Computed properties of BaAlInPo4 (P422)

BaAlInPo4 was built from BaAl2Po4 (I422; itself a constructed crystal) by replacing 50% of the Al by In in an ordered pattern, then rearranging the In and Al atoms into a pattern of space group P422.

Method
The geometry is from r2SCAN (VASP, 520 eV cutoff) under symmetry constraints. Single-point runs followed with the hybrid HSE06 (VASP) and all-electron WC (FLEUR). Values from PBEsol (VASP) follow a separate relaxation.

Computing times, on virtual CPUs of a shared Intel Xeon server
Method | k-points | One run
r2SCAN (VASP) | 4×3×3 | not given
PBEsol (VASP) | 4×3×3 | not given
WC (FLEUR) | 4×3×3 | 27 min on 8 CPUs
HSE06 (VASP) | 2×2×2 | not given
One run is the wall time to compute the 14-atom cell from scratch, at fixed geometry with those k-points, plus any analysis of its bands, orbitals and charges, which differs between methods.

Spin-orbit coupling splits the 6p bands of Po by 2 eV or more, so the gaps, masses and densities of states of a method without it are rough. Optical values are for the mean permittivity over polarisations, from direct transitions, broadened by 0.1 eV or more, and lack excitons, local fields and phonons. They have a k-mesh of their own (6×4×4), which can leave them a few per cent off. For HSE06 they come from the transitions of r2SCAN, all moved by the difference between the direct gaps, which can jump by a few tenths of an eV where that gap changes its k-point or its bands. The onset of absorption is not the band gap. In tests on known crystals, it was typically 23% too low in PBEsol and 8% too low in r2SCAN, but 9% too high with the hybrid HSE06.

Structure
The crystal is tetragonal, P422 (No. 89), with a = 8.850 Å, c = 7.135 Å. Its sites are In 2e (0, 1/2, 0); Al 2f (0, 1/2, 1/2); Ba 1a (0, 0, 0), 1d (1/2, 1/2, 1/2); Po 8p (0.322, 0.172, 0.266). Ba has 8 Po at 3.70 to 3.75 Å; Al has 4 Po at 2.75 Å; In has 4 Po at 2.90 Å.

Properties
Band gap (eV): r2SCAN gives 0.94, HSE06 gives 1.18, PBEsol gives 0.35, WC gives 0.58
Formation energy (eV/atom): r2SCAN gives −0.790, PBEsol gives −0.578
Volume per atom (Å³): r2SCAN gives 39.91, PBEsol gives 37.40
Onset of strong absorption (10 per μm), in eV: r2SCAN gives 1.84, HSE06 gives 2.05, PBEsol gives 1.33
Reflectance at 589 nm (%): r2SCAN gives 35.3, HSE06 gives 35.8, PBEsol gives 40.2
Refractive index at 589 nm: r2SCAN gives 3.48, HSE06 gives 3.88, PBEsol gives 3.48

In r2SCAN the gap is direct in this ordered cell; the valence edge is mainly Po p; the conduction edge is mainly In s and Po p.

Stability
In r2SCAN another ordering, of space group I222, lies 3 meV/atom lower.